Relaxed structures: In0.8125Ga0.1875As/In0.5Ga0.5As0.875P0.125 on InP(001)

Each layer is strained to the substrate's lattice, and an alloy is one quasirandom cell.

A superlattice of the two layers (As45Ga17In31P3), relaxed in r2SCAN:
96
Lattice="8.3226 0 0 0 8.3226 0 0 0 35.7819" pbc="T T T"
Ga 4.165 4.214 0.799
In 8.312 4.202 0.771
In 4.181 8.276 0.752
In 8.297 8.271 0.802
As 2.17 4.173 2.215
As 6.149 4.28 2.28
As 2.101 8.32 2.312
As 6.212 8.197 2.4
In 2.125 2.118 3.819
In 6.204 2.113 3.788
In 2.11 6.212 3.837
Ga 6.196 6.197 3.838
As 8.219 6.226 5.247
As 8.318 2.083 5.314
As 4.173 2.175 5.435
As 4.25 6.145 5.366
Ga 4.183 4.173 6.859
In 8.308 4.172 6.859
In 4.178 8.306 6.868
In 8.3 8.3 6.861
As 2.183 4.173 8.306
As 6.144 4.161 8.336
As 2.086 8.318 8.424
As 6.232 0.001 8.456
In 2.124 2.123 9.96
In 6.204 2.12 9.968
In 2.122 6.206 9.955
In 6.201 6.204 9.963
As 8.316 2.096 11.492
As 0 6.223 11.47
As 4.174 2.172 11.616
As 4.161 6.155 11.594
Ga 4.18 4.178 13.048
In 8.297 8.307 13.044
In 8.295 4.173 13.068
In 4.173 8.312 13.089
As 2.188 4.161 14.467
As 2.061 0.009 14.608
As 6.126 4.239 14.57
As 6.248 8.23 14.686
In 2.118 2.137 16.109
In 6.204 2.109 16.124
In 2.107 6.195 16.094
Ga 6.197 6.2 16.08
As 8.212 6.122 17.504
As 0.007 2.201 17.64
As 4.256 6.232 17.61
As 4.152 2.079 17.747
Ga 4.217 4.196 19.043
Ga 8.262 4.205 19.039
In 0 8.281 19.01
Ga 4.171 8.277 19.026
P 6.237 4.175 20.347
As 2.083 4.268 20.368
As 2.192 8.208 20.483
As 6.138 8.321 20.457
In 2.117 2.117 21.897
In 6.2 2.164 21.913
Ga 2.128 6.194 21.903
In 6.204 6.17 21.93
As 0.117 6.235 23.304
As 0.002 2.081 23.417
As 4.049 6.133 23.45
As 4.153 2.194 23.541
In 0.041 4.196 24.933
In 0.046 8.281 24.931
Ga 4.113 4.188 24.961
In 4.121 8.302 24.957
As 6.145 4.261 26.35
As 2.171 4.157 26.474
As 6.254 8.224 26.462
As 2.072 0.018 26.592
Ga 6.21 6.207 27.841
Ga 2.069 2.133 27.919
In 6.255 2.116 27.878
Ga 2.108 6.207 27.864
As 8.317 6.134 29.163
P 0.102 2.197 29.263
As 4.164 6.231 29.263
As 4.066 2.085 29.361
In 0.048 0.014 30.622
Ga 8.32 4.15 30.628
Ga 4.177 4.185 30.682
Ga 4.125 8.29 30.66
P 6.259 4.152 31.897
As 6.147 0.013 32.015
As 2.077 4.245 32.043
As 2.187 8.227 32.162
In 6.207 2.165 33.494
In 6.228 6.164 33.465
In 2.121 2.116 33.599
Ga 2.113 6.192 33.551
As 0.082 6.241 34.928
As 4.097 6.12 35.02
As 8.284 2.071 35.062
As 4.207 2.204 35.176
